Relaxed structures: P-3m1 Co2AlSi2(01-11) on P21/c MoO2(010)

5 cells of Co2AlSi2(01-11) on 4 of MoO2(010), with [5-4-13] along [100]; the film is strained by −0.7% and −1.6% in the plane and +0.9% along its normal. The learned potential PET-MAD placed the film on the substrate, for up to three pairs of terminations. DFT then relaxed up to 6 Å on each side of the interface, with the rest of the substrate held and the rest of the film rigid, and the same atoms of each slab alone.

The interface (25 Al, 50 Co, 40 Mo, 80 O and 50 Si atoms), relaxed in r2SCAN+rVV10:
245
Lattice="11.0676 0 0 -5.3972 9.7422 0 0 0 40.32" pbc="T T F"
O 0.161 0.01 7.43
O 5.695 0.01 7.43
O -2.537 4.881 7.43
O 2.996 4.881 7.43
O -0.855 2.703 7.724
O 4.679 2.703 7.724
O -3.553 7.574 7.724
O 1.98 7.574 7.724
Mo 4.905 1.095 8.777
Mo 10.439 1.095 8.777
Mo 2.207 5.966 8.777
Mo 7.741 5.966 8.777
Mo -1.967 3.765 8.873
Mo 3.567 3.765 8.873
Mo -4.665 8.637 8.873
Mo 0.868 8.637 8.873
O 3.235 1.939 9.642
O 8.769 1.939 9.642
O 0.536 6.81 9.642
O 6.07 6.81 9.642
O 1.826 4.236 9.707
O 7.36 4.236 9.707
O -0.872 9.107 9.707
O 4.662 9.107 9.707
O 0.453 1.832 10.099
O 5.986 1.832 10.099
O -2.246 6.703 10.099
O 3.288 6.703 10.099
O -0.8 4.432 10.171
O 4.734 4.432 10.171
O -3.498 9.303 10.171
O 2.036 9.303 10.171
Mo 2.061 1.383 11.193
Mo 7.594 1.383 11.193
Mo -0.638 6.254 11.193
Mo 4.896 6.254 11.193
Mo 0.754 3.479 11.253
Mo 6.288 3.479 11.253
Mo -1.944 8.35 11.253
Mo 3.589 8.35 11.253
O 3.636 0.44 12.134
O 9.169 0.44 12.134
O 0.937 5.311 12.134
O 6.471 5.311 12.134
O 2.386 3.035 12.247
O 7.92 3.035 12.247
O -0.313 7.906 12.247
O 5.221 7.906 12.247
O 0.956 0.585 12.553
O 6.49 0.585 12.553
O -0.492 2.874 12.64
O 5.042 2.874 12.64
O -1.742 5.456 12.553
O 3.792 5.456 12.553
O -3.191 7.745 12.64
O 2.343 7.745 12.64
Mo 4.865 1.039 13.595
Mo 10.399 1.039 13.595
Mo 2.166 5.91 13.595
Mo 7.7 5.91 13.595
Mo -2.03 3.832 13.671
Mo 3.504 3.832 13.671
Mo -4.728 8.703 13.671
Mo 0.806 8.703 13.671
O 6.145 6.845 14.544
O 3.293 1.972 14.564
O 8.847 1.989 14.56
O 1.832 4.257 14.648
O 0.609 6.854 14.579
O 4.668 9.121 14.645
O 7.378 4.261 14.65
O -0.851 9.129 14.669
O 0.417 1.813 15.029
O 5.981 1.838 15.004
O -2.265 6.704 15.035
O 3.267 6.697 15.005
O -0.819 4.424 15.127
O 4.724 4.41 15.099
O -3.522 9.278 15.137
O 2.025 9.297 15.109
Mo 2.078 1.39 16.022
Mo 7.64 1.418 16.003
Mo -0.613 6.285 16.042
Mo 4.923 6.261 16.012
Mo 0.741 3.471 16.095
Mo 6.309 3.501 16.074
Mo 3.598 8.344 16.08
Mo -1.938 8.354 16.123
O 3.672 0.509 16.942
O 9.206 0.456 16.943
O 2.451 3.089 16.982
O 6.482 5.305 16.958
O 0.965 5.36 16.982
O 5.317 7.934 16.978
O 7.981 3.083 17.068
O -0.252 7.964 17.098
O 3.809 5.542 17.449
O 6.542 0.707 17.459
O -1.658 5.488 17.517
O 1.056 0.584 17.575
O -0.392 2.876 17.615
O 5.092 2.995 17.572
O -3.115 7.704 17.64
O 2.4 7.817 17.627
Mo 10.386 0.984 18.392
Mo 4.863 1.141 18.375
Mo 2.14 5.971 18.389
Mo -2.049 3.82 18.531
Mo 3.409 3.87 18.473
Mo 7.7 5.864 18.466
Mo 6.284 8.614 18.548
Mo 0.732 8.839 18.553
O 5.867 6.548 19.117
O 8.824 1.925 19.218
O 3.085 1.963 19.179
O 4.346 8.86 19.181
O 1.454 4.281 19.343
O -1.101 9.224 19.29
O 0.645 6.975 19.444
O 7.335 4.056 19.802
Al 4.952 5.611 20.348
Si 6.622 0.793 20.616
Si 0.174 4.482 20.552
Si 3.445 2.541 20.721
Co 5.635 2.927 20.683
Co -0.825 6.504 20.732
Co 8.953 0.902 20.797
Co 2.6 4.749 20.819
Si -3.076 6.794 20.807
Si 4.693 8.58 20.801
Al -1.784 8.958 20.894
Al 0.318 1.084 21.126
Al 8.002 2.951 21.14
Al 1.464 6.864 21.136
Co -4.128 8.751 21.11
Co 6.894 5.005 21.743
Co -0.773 3.021 21.807
Co 3.688 6.925 21.837
Co 0.398 8.883 21.882
Co 2.506 1.034 21.967
Si 2.695 9.055 22.229
Si 4.833 1.253 22.261
Si 1.571 3.195 22.27
Si -1.765 5.151 22.256
Si 6.021 7.103 22.299
Si 9.325 1.374 23.132
Si 6.017 3.36 23.117
Si -0.544 7.218 23.13
Si 2.758 5.285 23.166
Si -3.844 9.217 23.359
Co 8.329 3.489 23.486
Co 5.048 5.423 23.514
Co 0.556 1.562 23.588
Co 1.749 7.388 23.557
Co -1.541 9.321 23.582
Al 2.853 1.664 24.117
Al -0.459 3.608 24.066
Al 7.318 5.532 24.052
Al 4.024 7.495 24.073
Al 0.732 9.431 24.105
Co 5.153 1.793 24.504
Co 1.837 3.742 24.525
Co -1.459 5.676 24.514
Co 3.031 9.586 24.52
Co 6.31 7.6 24.559
Si 10.72 0.028 24.946
Si 7.463 1.974 24.909
Si 4.17 3.922 24.928
Si 0.87 5.864 24.924
Si -2.406 7.788 24.943
Si 4.178 0.16 25.904
Si 0.885 2.108 25.904
Si 8.659 4.056 25.904
Si 5.366 6.005 25.904
Si 2.073 7.953 25.904
Co 6.499 0.337 26.308
Co 3.206 2.285 26.308
Co -0.087 4.234 26.308
Co -3.38 6.182 26.308
Co 4.395 8.131 26.308
Al 8.782 0.446 26.785
Al 5.49 2.394 26.785
Al 2.197 4.342 26.785
Al -1.096 6.291 26.785
Al -4.389 8.239 26.785
Co -0.001 0.558 27.26
Co 7.774 2.507 27.26
Co 4.481 4.455 27.26
Co 1.188 6.404 27.26
Co -2.105 8.352 27.26
Si 2.322 0.737 27.662
Si -0.971 2.685 27.662
Si 6.803 4.633 27.662
Si 3.51 6.582 27.662
Si 0.218 8.53 27.662
Si 6.823 0.887 28.643
Si 3.53 2.835 28.643
Si 0.237 4.784 28.643
Si -3.056 6.732 28.643
Si 4.719 8.681 28.643
Co 9.143 1.067 29.017
Co 5.85 3.015 29.017
Co 2.557 4.964 29.017
Co -0.736 6.912 29.017
Co -4.029 8.861 29.017
Al 0.369 1.192 29.5
Al 8.143 3.141 29.5
Al 4.85 5.089 29.5
Al 1.557 7.037 29.5
Al -1.736 8.986 29.5
Co 2.646 1.292 29.982
Co -0.647 3.241 29.982
Co 7.127 5.189 29.982
Co 3.834 7.138 29.982
Co 0.541 9.086 29.982
Si 4.962 1.464 30.398
Si 1.669 3.413 30.398
Si -1.624 5.361 30.398
Si 6.15 7.309 30.398
Si 2.857 9.258 30.398
Si 9.47 1.621 31.325
Si 6.177 3.569 31.325
Si 2.884 5.518 31.325
Si -0.409 7.466 31.325
Si -3.702 9.414 31.325
Co 0.712 1.786 31.746
Co 8.486 3.734 31.746
Co 5.193 5.683 31.746
Co 1.9 7.631 31.746
Co -1.393 9.579 31.746
Al 2.926 1.782 32.501
Al -0.367 3.731 32.501
Al 7.407 5.679 32.501
Al 4.115 7.627 32.501
Al 0.822 9.576 32.501
Co 8.568 0.063 32.602
Co 5.275 2.012 32.602
Co 1.982 3.96 32.602
Co -1.31 5.909 32.602
Co 6.464 7.857 32.602
Si 10.822 0.121 32.873
Si 7.529 2.07 32.873
Si 4.236 4.018 32.873
Si 0.943 5.967 32.873
Si -2.35 7.915 32.873

The strained slab of P-3m1 Co2AlSi2(01-11) alone (25 Al, 50 Co and 50 Si atoms), relaxed in r2SCAN+rVV10:
125
Lattice="11.0676 0 0 -5.3972 9.7422 0 0 0 25.6" pbc="T T F"
Si 6.746 0.905 6.762
Si 3.453 2.853 6.762
Si 0.16 4.802 6.762
Si -3.133 6.75 6.763
Si 4.642 8.698 6.762
Co 9.006 0.977 7.001
Al 0.297 1.221 7.005
Co 5.713 2.926 7.001
Al 8.071 3.17 7.005
Co 2.42 4.874 7.001
Al 4.778 5.118 7.005
Co -0.873 6.823 7.001
Al 1.485 7.066 7.005
Co -4.166 8.771 7.001
Al -1.808 9.015 7.005
Co 2.479 1.167 7.819
Co -0.814 3.115 7.819
Co 6.96 5.064 7.819
Co 3.667 7.012 7.819
Co 0.375 8.96 7.819
Si 4.797 1.345 8.264
Si 1.504 3.293 8.264
Si -1.789 5.241 8.264
Si 5.985 7.19 8.264
Si 2.693 9.138 8.264
Si 9.301 1.495 9.215
Si 6.008 3.443 9.215
Si 2.715 5.392 9.215
Si -0.578 7.34 9.215
Si -3.871 9.289 9.215
Co 0.54 1.65 9.572
Co 8.315 3.599 9.572
Co 5.022 5.547 9.572
Co 1.729 7.495 9.572
Co -1.564 9.444 9.572
Al 2.822 1.76 10.074
Al -0.471 3.709 10.074
Al 7.304 5.657 10.074
Al 4.011 7.606 10.074
Al 0.718 9.554 10.074
Co 5.109 1.878 10.56
Co 1.816 3.827 10.56
Co -1.477 5.775 10.56
Co 6.298 7.723 10.56
Co 3.005 9.672 10.56
Si 10.724 0.111 10.942
Si 7.431 2.06 10.942
Si 4.138 4.008 10.942
Si 0.845 5.957 10.942
Si -2.448 7.905 10.942
Si 4.152 0.254 11.921
Si 0.859 2.202 11.921
Si 8.633 4.15 11.921
Si 5.341 6.099 11.921
Si 2.048 8.047 11.921
Co 6.473 0.431 12.325
Co 3.181 2.379 12.325
Co -0.112 4.328 12.325
Co -3.405 6.276 12.325
Co 4.369 8.225 12.325
Al 8.757 0.539 12.802
Al 5.464 2.488 12.802
Al 2.171 4.436 12.802
Al -1.122 6.385 12.802
Al -4.415 8.333 12.802
Co -0.026 0.652 13.277
Co 7.748 2.601 13.277
Co 4.455 4.549 13.277
Co 1.162 6.498 13.277
Co -2.131 8.446 13.277
Si 2.296 0.831 13.679
Si -0.997 2.779 13.679
Si 6.778 4.727 13.679
Si 3.485 6.676 13.679
Si 0.192 8.624 13.679
Si 6.797 0.981 14.66
Si 3.505 2.929 14.66
Si 0.212 4.878 14.66
Si -3.082 6.826 14.66
Si 4.693 8.774 14.66
Co 9.117 1.161 15.034
Co 5.824 3.109 15.034
Co 2.531 5.058 15.034
Co -0.762 7.006 15.034
Co -4.055 8.954 15.034
Al 0.343 1.286 15.517
Al 8.118 3.235 15.517
Al 4.825 5.183 15.517
Al 1.532 7.131 15.517
Al -1.761 9.08 15.517
Co 2.62 1.386 15.999
Co -0.673 3.335 15.999
Co 7.102 5.283 15.999
Co 3.809 7.232 15.999
Co 0.516 9.18 15.999
Si 4.936 1.558 16.415
Si 1.643 3.506 16.415
Si -1.65 5.455 16.415
Si 6.125 7.403 16.415
Si 2.832 9.352 16.415
Si 9.445 1.715 17.342
Si 6.152 3.663 17.342
Si 2.859 5.611 17.342
Si -0.434 7.56 17.342
Si -3.727 9.508 17.342
Co 0.686 1.88 17.763
Co 8.46 3.828 17.763
Co 5.168 5.777 17.763
Co 1.875 7.725 17.763
Co -1.418 9.673 17.763
Al 2.9 1.876 18.517
Al -0.393 3.824 18.517
Al 7.382 5.773 18.517
Al 4.089 7.721 18.517
Al 0.796 9.67 18.517
Co 8.543 0.157 18.619
Co 5.25 2.106 18.619
Co 1.957 4.054 18.619
Co -1.336 6.003 18.619
Co 6.438 7.951 18.619
Si 10.797 0.215 18.89
Si 7.504 2.164 18.89
Si 4.211 4.112 18.89
Si 0.918 6.061 18.89
Si -2.375 8.009 18.89
